Relaxed structures: amorphous Sb34Ge25Se34Te7

A learned potential made each cell by melting and quenching, and DFT then relaxed it at 0 K.

A cell of the glass, with its volume free (25 Ge, 34 Sb, 34 Se and 7 Te atoms), relaxed in r2SCAN+rVV10:
100
Lattice="14.2999 0 0 0 14.2999 0 0 0 14.2999" pbc="T T T"
Ge 10.531 2.796 0.125
Se 7.506 11.386 0.125
Ge 9.841 10.268 0.24
Sb 10.983 6.609 0.466
Sb 2.005 0.204 0.725
Se 12.558 4.07 0.802
Te 5.391 5.479 1.013
Se 3.141 8.295 0.998
Sb 3.922 12.564 1.731
Se 5.908 14.278 1.931
Sb 1.463 4.193 2.245
Ge 12.883 10.618 2.158
Se 9.293 8.929 2.276
Se 1.003 11.206 2.347
Sb 7.576 3.815 2.544
Se 13.374 8.125 2.618
Se 9.472 12.721 2.633
Sb 13.147 0.437 2.747
Te 9.86 2.009 2.832
Ge 2.377 1.726 2.868
Se 6.149 10.694 3.134
Sb 12.442 3.21 3.337
Sb 3.797 5.467 3.434
Se 10.409 5.958 3.529
Sb 2.497 8.128 3.473
Ge 4.685 1.103 3.635
Ge 8.523 10.746 3.58
Ge 11.919 7.645 4.41
Se 6.585 6.99 4.497
Sb 11.066 13.609 4.505
Se 6.132 2.758 4.57
Se 12.706 11.46 4.698
Sb 0.853 0.661 4.841
Ge 4.509 9.946 4.767
Sb 8.438 5.152 5.058
Se 3.233 11.958 5.333
Se 0.579 3.12 5.696
Ge 11.275 9.737 5.701
Ge 4.61 13.912 5.656
Se 13.375 6.411 5.877
Se 9.083 10.621 5.88
Se 6.735 13.062 6.224
Te 0.672 9.584 6.485
Se 3.08 6.33 6.552
Ge 5.443 6.912 6.605
Sb 8.214 0.912 6.727
Se 9.745 7.168 6.811
Te 5.738 9.45 7.246
Sb 10.617 3.39 7.338
Se 3.46 0.643 7.52
Se 13.021 0.549 7.617
Ge 13.392 2.958 7.642
Sb 4.643 3.146 7.602
Ge 11.901 6.344 7.81
Sb 1.011 12.131 7.758
Se 6.506 5.384 8.027
Ge 1.869 7.856 8.076
Sb 12.295 9.369 8.143
Se 9.441 13.734 8.51
Ge 6.683 1.843 8.703
Ge 11.059 1.157 8.957
Ge 3.688 9.254 9.016
Sb 8.467 7.155 9.079
Sb 1.014 3.929 9.458
Ge 9.725 4.704 9.548
Se 9.891 9.54 9.467
Sb 13.014 11.799 9.565
Te 2.947 11.605 9.76
Ge 0.625 6.585 9.908
Sb 5.404 14.108 9.953
Sb 3.857 3.89 10.268
Te 1.184 0.339 10.684
Sb 8.229 2.795 10.664
Ge 12.553 6.937 10.928
Se 6.614 10.496 10.942
Te 4.514 7.66 10.967
Se 11.547 4.698 11.133
Se 14.282 10.102 11.085
Ge 3.571 1.4 11.202
Ge 11.115 8.973 11.529
Se 10.015 12.114 11.535
Sb 11.231 1.565 11.813
Sb 6.277 4.468 11.854
Sb 1.983 7.355 12.138
Sb 0.092 4.129 12.162
Ge 7.761 12.158 12.18
Se 6.789 0.005 12.252
Sb 13.98 1.405 12.828
Se 9.339 8.179 13.067
Ge 12.807 10.143 13.149
Sb 5.673 9.575 13.224
Sb 3.736 11.756 13.24
Se 13.191 7.229 13.294
Ge 3.505 1.931 13.626
Se 13.062 12.654 13.599
Sb 10.703 13.582 13.57
Sb 2.477 4.449 13.773
Se 9.119 4.786 14.125
Sb 5.993 2.746 14.186
Sb 1.508 10.115 14.272

A cell of the glass, with its volume free (25 Ge, 34 Sb, 34 Se and 7 Te atoms), relaxed in r2SCAN+rVV10:
100
Lattice="14.3876 0 0 0 14.3876 0 0 0 14.3876" pbc="T T T"
Ge 0.128 2.392 0.227
Ge 6.62 5.657 0.403
Sb 8.97 14.003 0.427
Sb 2.538 14.177 0.431
Ge 6.262 10.547 0.523
Ge 2.751 11.506 0.633
Ge 10.038 6.515 0.717
Sb 0.423 10.213 0.667
Se 1.662 4.14 0.811
Ge 6.592 12.973 1.033
Sb 11.792 8.511 1.082
Se 10.663 4.28 1.267
Se 4.608 5.429 1.713
Te 13.525 6.409 1.735
Sb 11.645 0.877 2.032
Te 7.574 2.546 2.021
Se 8.039 6.793 2
Sb 1.51 7.897 1.998
Sb 4.811 2.772 2.3
Se 14.349 1.38 2.431
Sb 5.271 9.251 2.65
Sb 10.379 12.739 2.716
Ge 3.822 11.489 2.894
Sb 14.107 11.844 2.922
Sb 5.4 13.61 3.342
Se 11.124 9.084 3.551
Sb 7.794 10.015 3.786
Sb 13.437 3.354 4.295
Ge 13.26 9.784 4.334
Se 2.149 5.279 4.355
Se 0.838 8.399 4.509
Sb 4.59 5.81 4.643
Sb 10.27 6.31 4.581
Sb 8.846 14.22 4.717
Se 11.982 1.274 4.835
Sb 1.891 11.245 4.772
Se 5.473 3.361 4.851
Se 9.285 3.931 5.085
Se 1.287 13.971 5.214
Sb 3.126 1.559 5.288
Sb 7.636 7.575 5.392
Sb 6.888 12.23 5.424
Ge 11.276 3.281 6.32
Sb 1.128 3.374 6.337
Se 12.492 12.686 6.273
Te 12.387 6.377 6.531
Ge 12.757 10.357 6.688
Ge 10.333 14.143 7.224
Se 6.415 0.981 7.307
Ge 0.075 13.744 7.296
Se 6.957 9.116 7.371
Se 10.524 9.847 7.409
Ge 2.553 7.178 7.501
Se 4.384 5.428 7.593
Sb 3.828 12.74 7.617
Sb 7.471 3.517 7.793
Ge 3.906 1.108 7.913
Se 14.219 1.594 7.959
Te 0.519 9.868 8.041
Ge 10.959 7.67 8.231
Se 8.867 12.518 8.441
Te 9.903 2.332 8.588
Se 9.103 6.193 8.684
Ge 1.4 12.271 8.799
Ge 7.278 7.661 9.23
Ge 7.175 13.979 9.205
Sb 1.162 5.603 9.486
Te 3.63 8.827 9.511
Se 5.322 12.545 9.764
Se 12.257 14.342 10.021
Sb 12.751 5.2 10.135
Sb 5.181 6.094 10.051
Se 6.617 3.812 10.247
Se 12.194 7.788 10.223
Se 8.043 9.395 10.691
Se 2.491 1.667 10.906
Ge 13.11 2.002 11.007
Sb 1.317 8.168 11.025
Ge 2.868 4.106 11.117
Sb 8.231 0.88 11.273
Ge 5.202 1.321 11.43
Se 12.944 11.024 11.351
Sb 0.994 11.94 11.435
Ge 11.634 12.97 11.9
Sb 8.986 12.639 12.242
Se 11.172 2.289 12.501
Sb 0.652 0.377 12.592
Se 13.313 5.534 12.736
Ge 8.012 8.218 12.72
Se 9.595 6.448 12.756
Ge 1.478 5.024 12.988
Sb 4.407 10.787 12.997
Se 5.853 7.29 13.089
Se 2.376 7.229 13.27
Sb 4.944 13.622 13.32
Se 4.967 2.827 13.442
Sb 7.509 3.331 13.715
Ge 12.37 3.603 14.054
Se 8.53 9.859 14.345
Te 12.773 13.428 14.257

A cell of the glass, with its volume free (25 Ge, 34 Sb, 34 Se and 7 Te atoms), relaxed in r2SCAN+rVV10:
100
Lattice="14.4126 0 0 0 14.4126 0 0 0 14.4126" pbc="T T T"
Sb 6.846 8.993 0.007
Se 9.764 7.132 0.102
Sb 11.571 13.432 0.078
Sb 8.64 13.052 0.176
Se 2.31 1.722 0.583
Sb 5.938 1.691 0.761
Te 5.25 5.344 0.846
Ge 2.986 12.01 0.891
Sb 11.318 9.125 1.056
Sb 11.327 5.663 1.727
Sb 4.997 10.345 1.749
Sb 8.783 10.595 1.678
Se 11.617 1.023 1.757
Se 12.574 11.758 1.786
Se 1.204 5.058 1.991
Sb 7.326 6.947 2.084
Se 1.329 10.346 2.081
Se 9.526 3.869 2.412
Se 7.46 0.404 2.528
Sb 0.729 2.554 2.495
Se 3.071 13.514 2.846
Sb 3.25 8.431 3.008
Sb 10.439 7.698 3.571
Ge 10.909 11.833 3.58
Ge 3.057 4.881 3.66
Sb 6.754 11.455 3.702
Ge 1.895 11.773 3.919
Ge 11.565 14.282 3.866
Se 14.016 8.619 4.101
Se 5.591 7.324 4.205
Se 12.855 4.601 4.445
Se 2.419 2.479 4.571
Sb 6.37 3.787 4.552
Sb 8.896 5.14 4.601
Ge 7.723 1.511 4.657
Se 13.748 0.181 4.921
Ge 12.573 6.952 5.075
Ge 10.182 1.359 5.283
Sb 3.292 10.048 5.419
Sb 12.527 10.489 5.44
Ge 0.03 12.366 5.409
Se 1.628 5.928 5.561
Sb 6.175 9.402 5.705
Se 6.29 0.182 6.07
Sb 10.921 3.76 6.218
Ge 0.724 3.607 6.338
Ge 1.344 8.547 6.933
Se 9.142 8.826 6.855
Ge 3.365 5.571 7.31
Se 7.556 11.795 7.307
Ge 10.134 0.108 7.433
Sb 5.875 4.014 7.401
Se 11.256 12.413 7.568
Te 12.738 7.329 7.74
Ge 1.199 12.478 7.654
Se 6.49 6.481 7.845
Se 8.426 3.071 7.89
Sb 9.083 6.444 7.906
Ge 7.736 14.095 7.918
Sb 3.849 12.626 7.958
Se 3.135 7.721 8.439
Sb 4.079 1.105 8.53
Se 2.055 3.928 8.531
Se 0.232 14.401 8.687
Ge 8.613 10.237 8.806
Se 0.479 10.41 8.772
Sb 13.25 4.92 9.109
Se 11.163 1.123 9.371
Sb 12.553 13.358 9.842
Se 6.703 9.175 9.868
Sb 11.003 9.486 9.922
Sb 6.395 0.315 10.132
Sb 8.387 2.442 10.441
Sb 9.229 7.273 10.671
Sb 3.996 11.759 10.709
Sb 0.4 2.276 10.775
Ge 1.784 10.234 10.857
Ge 2.949 1.416 10.954
Ge 11.421 5.753 11.025
Ge 0.381 6.239 10.973
Se 7.208 4.678 11.055
Se 4.454 6.911 11.425
Ge 2.27 7.808 11.462
Sb 8.352 12.331 11.779
Ge 6.283 10.476 11.905
Se 4.318 2.944 12.118
Te 12.915 7.64 12.19
Se 13.55 0.547 12.257
Ge 3.114 13.765 12.255
Te 10.51 10.649 12.439
Se 0.16 11.038 12.435
Te 11.003 3.787 12.724
Te 0.467 4.286 12.803
Sb 8.296 4.469 13.441
Se 8.043 1.874 13.642
Sb 0.86 13.235 13.641
Ge 4.486 7.49 13.781
Se 2.092 7.965 13.899
Te 5.193 13.603 13.938
Ge 2.952 3.905 13.969

A cell of the glass, with its volume free (25 Ge, 34 Sb, 34 Se and 7 Te atoms), relaxed in r2SCAN+rVV10:
100
Lattice="14.4043 0 0 0 14.4043 0 0 0 14.4043" pbc="T T T"
Ge 10.758 6.398 0.074
Se 12.455 12.638 0.245
Sb 12.802 0.858 0.27
Te 5.556 6.916 0.36
Ge 0.395 12.129 0.441
Sb 6.907 0.971 0.918
Se 11.728 4.357 0.868
Sb 2.449 8.876 1.131
Ge 14.176 4.288 1.203
Se 1.283 14.144 1.308
Te 8.233 3.413 1.413
Ge 8.433 11.465 1.768
Se 0.482 6.462 1.936
Sb 10.728 10.054 1.927
Se 4.463 10.566 1.884
Se 9.456 13.677 1.899
Sb 3.287 3.038 2.137
Te 9.373 7.464 2.087
Ge 6.373 8.764 2.141
Se 0.489 10.374 2.052
Sb 4.696 0.554 2.73
Sb 11.91 1.08 3.041
Sb 5.401 4.584 3.576
Sb 14.061 13.541 3.565
Sb 13.644 3.309 3.718
Ge 2.894 7.99 3.682
Sb 6.957 12.203 3.853
Sb 10.84 5.57 4.056
Se 5.261 7.932 4.214
Ge 1.215 6.193 4.316
Se 10.893 10.689 4.372
Ge 2.907 4.332 4.48
Sb 9.616 13.032 4.549
Ge 5.823 2.112 4.569
Sb 1.035 1.356 4.857
Te 8.374 1.655 4.896
Se 2.261 9.799 5.163
Se 11.916 7.515 5.272
Se 8.479 5.76 5.408
Sb 3.438 13.014 5.498
Sb 7.001 10.124 5.827
Se 13.475 12.329 6.197
Te 11.644 3.675 6.355
Sb 4.398 1.184 6.621
Ge 8.907 3.59 6.621
Sb 0.723 8.338 6.654
Sb 5.726 4.697 7.032
Ge 1.276 12.438 7.045
Sb 2.98 3.726 7.146
Ge 5.047 11.546 7.087
Ge 8.936 7.554 7.179
Ge 12.572 6.145 7.259
Sb 14.126 1.751 7.445
Te 8.875 11.687 7.444
Sb 11.827 0.005 7.666
Se 2.528 6.666 7.66
Sb 6.372 7.161 8.381
Ge 6.728 12.883 8.365
Ge 6.249 0.949 8.512
Se 12.176 9.621 8.522
Se 10.422 6.167 8.746
Sb 1.35 10.375 8.68
Sb 4.07 9.776 8.809
Se 1.186 14.205 8.753
Sb 7.479 3.367 8.989
Sb 0.707 5.406 9.328
Se 10.753 1.908 9.39
Ge 13.362 13.374 9.621
Ge 11.174 8.08 10.03
Se 4.623 0.929 10.289
Sb 13.32 10.792 10.643
Se 6.639 12.083 10.626
Se 10.009 13.07 10.627
Ge 4.281 11.468 10.836
Sb 3.064 4.414 10.864
Se 6.274 6.3 10.879
Se 9.321 9.297 10.869
Sb 0.878 7.811 10.96
Ge 11.112 0.644 11.371
Se 13.487 0.452 11.482
Te 12.863 4.471 11.537
Se 8.109 2.44 11.657
Ge 12.827 7.104 11.664
Ge 2.645 13.197 11.882
Sb 6.337 0.426 12.21
Sb 10.712 11.102 12.213
Se 1.862 2.572 12.28
Se 4.609 9.649 12.444
Ge 7.267 7.895 12.644
Se 9.268 5.983 12.685
Se 1.3 11.261 12.851
Sb 2.34 6.322 12.962
Ge 0.546 4.346 13.186
Sb 7.06 4.225 13.346
Se 10.459 1.348 13.516
Se 5.077 2.256 13.775
Se 12.393 8.022 13.835
Se 4.246 13.352 13.8
Se 7.603 11.234 13.942
Ge 5.222 11.202 14.103

A cell of the glass, with its volume free (25 Ge, 34 Sb, 34 Se and 7 Te atoms), relaxed in r2SCAN+rVV10:
100
Lattice="14.2628 0 0 0 14.2628 0 0 0 14.2628" pbc="T T T"
Sb 1.719 2.885 0.446
Sb 8.298 5.748 0.43
Sb 2.834 13.125 0.557
Se 3.155 5.17 0.726
Sb 7.229 13.67 0.719
Sb 10.924 7.059 0.906
Sb 10.179 13.211 0.992
Ge 10.687 2.821 1.14
Ge 1.522 10.845 1.197
Se 8.415 3.373 1.598
Sb 5.146 11.956 1.937
Sb 1.046 7.061 1.968
Ge 5.115 4.625 2.109
Te 12.155 4.782 2.244
Se 7.444 8.785 2.191
Se 10.994 0.902 2.502
Se 4.43 2.157 2.458
Sb 3.122 9.115 2.491
Sb 0.087 1.987 2.67
Te 13.943 11.96 2.685
Ge 1.461 13.918 2.762
Ge 9.725 8.298 3.018
Se 13.204 8.072 3.207
Se 10.608 10.546 3.37
Sb 7.011 0.915 3.845
Ge 8.318 11.332 4.099
Ge 1.698 5.691 4.197
Se 4.126 5.445 4.393
Ge 10.88 5.099 4.575
Sb 5.343 12.992 4.648
Ge 3.832 2.968 4.681
Se 7.406 6.141 4.866
Sb 2.131 10.308 4.965
Se 9.893 2.987 5.121
Sb 1.156 3.155 5.097
Sb 2.577 13.392 5.119
Se 9.049 13.69 5.064
Ge 9.56 7.148 5.29
Ge 12.581 10.779 5.539
Ge 13.245 7.837 5.656
Te 12.794 13.746 5.779
Se 1.39 7.37 5.929
Se 12.743 5.249 6.124
Sb 5.904 2.094 6.243
Se 8.371 10.01 6.246
Te 4.555 9.378 6.269
Sb 7.989 4.201 6.453
Ge 10.541 10.683 7.089
Ge 6.299 11.592 7.356
Ge 8.266 13.461 7.397
Sb 12.723 2.301 7.757
Se 14.171 10.754 7.816
Sb 0.435 13.408 7.816
Ge 2.418 4.82 7.899
Sb 10.299 5.65 8.093
Te 2.352 2.065 8.182
Se 4.961 4.789 8.188
Se 8.323 1.502 8.281
Se 10.222 12.561 8.545
Te 4.087 13.115 8.505
Se 11.069 8.767 8.583
Sb 3.015 9.029 8.614
Sb 10.394 2.959 9.345
Se 8.092 6.774 9.326
Ge 4.511 2.753 9.488
Se 6.922 10.266 9.511
Se 13.003 0.317 9.63
Ge 12.916 9.816 9.637
Te 13.155 4.457 9.707
Sb 6.072 0.544 10.099
Sb 4.406 7.087 10.343
Se 2.215 5.616 10.391
Sb 4.137 11.025 10.449
Se 0.033 8.103 10.535
Sb 7.606 4.242 10.658
Sb 8.066 12.158 10.907
Ge 9.267 8.031 11.063
Se 1.606 11.699 11.237
Se 12.193 11.29 11.332
Sb 0.555 1.042 11.487
Ge 9.983 10.39 11.622
Sb 3.272 3.509 11.682
Se 10.994 6.511 11.74
Se 7.859 1.729 11.96
Ge 13.284 3.155 12.042
Ge 1.312 9.502 12.029
Se 4.361 0.526 12.175
Ge 9.492 4.743 12.483
Se 3.433 8.493 12.474
Se 7.372 7.921 12.609
Sb 10.905 0.063 12.682
Sb 5.552 4.881 12.684
Ge 10.988 2.732 12.949
Sb 6.289 11.624 13.198
Se 0.114 4.641 13.547
Sb 5.981 2.004 13.734
Sb 13.587 14.171 13.754
Se 0.038 9.617 14.01
Se 10.148 10.126 14.008
Ge 7.805 9.681 14.236

A cell of the glass, with its volume free (25 Ge, 34 Sb, 34 Se and 7 Te atoms), relaxed in r2SCAN+rVV10:
100
Lattice="14.2794 0 0 0 14.2794 0 0 0 14.2794" pbc="T T T"
Se 10.791 13.23 0.219
Se 11.638 2.386 0.301
Ge 13.326 5.713 0.293
Sb 8.246 6.055 0.263
Ge 5.36 12.285 0.664
Se 12.335 7.836 0.819
Se 0.159 13.255 1.129
Ge 2.316 7.375 1.263
Sb 6.338 8.138 1.4
Se 7.55 14.271 1.489
Ge 10.242 7.308 1.935
Te 3.178 1.047 1.955
Se 9.502 9.701 2.03
Se 2.491 4.949 2.062
Sb 12.806 11.294 2.128
Ge 2.425 12.658 2.235
Ge 0.185 5.018 2.424
Se 0.791 10.083 2.733
Sb 8.947 3.292 2.867
Sb 6.373 1.765 3.005
Se 5.244 11.346 2.964
Se 13.869 2.77 3.244
Se 5.95 5.753 3.417
Te 11.148 0.423 3.465
Sb 7.603 12.119 3.862
Se 3.263 8.317 3.997
Ge 11.265 7.126 4.233
Sb 2.02 1.96 4.334
Ge 13.719 6.52 4.27
Sb 1.195 13.478 4.55
Ge 0.842 8.57 4.573
Ge 7.813 4.865 4.7
Sb 12.695 12.714 4.708
Se 11.243 9.41 4.867
Se 6.738 0.034 4.993
Ge 4.65 6.779 5.161
Sb 9.448 1.723 5.304
Ge 13.158 3.364 5.578
Ge 9.755 5.977 5.784
Se 0.288 5.207 6.096
Se 7.664 11.015 6.235
Se 6.957 3.354 6.32
Ge 10.831 3.777 6.257
Sb 10.052 12.058 6.373
Se 3.692 5.102 6.501
Se 6.148 8.026 6.514
Se 4.092 11.265 6.506
Se 0.699 9.647 6.628
Se 13.765 1.406 6.741
Ge 2.132 12.697 7.031
Se 3.732 0.294 7.21
Sb 11.91 9.783 7.482
Sb 9.243 0.065 7.748
Se 12.132 6.978 8.01
Ge 5.471 12.843 7.974
Ge 9.686 6.862 8.053
Sb 2.136 7.487 8.167
Sb 4.508 9.131 8.175
Sb 5.516 4.68 8.415
Sb 2.282 2.356 8.502
Se 11.113 3.504 8.619
Sb 11.832 0.981 8.744
Ge 9.89 9.044 9.126
Ge 7.813 5.866 9.42
Sb 1.174 12.096 9.703
Sb 6.553 1.582 9.819
Se 7.797 10.04 9.828
Se 12.503 11.765 9.835
Se 4 6.451 9.923
Te 0.577 4.567 10.001
Sb 0.768 0.632 10.254
Te 1.257 8.917 10.503
Te 4.039 12.296 10.471
Sb 4.062 2.588 10.767
Sb 8.98 12.874 10.769
Sb 8.241 3.734 11.013
Sb 6.97 7.874 11.124
Se 10.387 0.867 11.23
Sb 11.335 7.943 11.158
Sb 3.804 9.563 11.616
Ge 13.469 2.923 11.665
Ge 12.007 10.476 11.78
Sb 2.535 4.959 12.108
Sb 6.713 14.089 12.092
Sb 2.677 0.632 12.386
Sb 6.142 4.905 12.613
Ge 9.12 7.812 12.71
Ge 10.157 11.683 12.84
Sb 12.379 0.449 12.903
Sb 11.608 4.434 13.01
Ge 0.878 12.244 13.111
Se 0.828 6.761 13.299
Se 13.773 10.243 13.357
Te 1.088 2.783 13.607
Sb 8.079 1.679 13.811
Se 6.572 10.219 13.819
Ge 8.953 9.902 13.988
Te 2.943 10.709 14.112
Se 5.729 2.82 14.169
Se 4.439 7.133 14.227
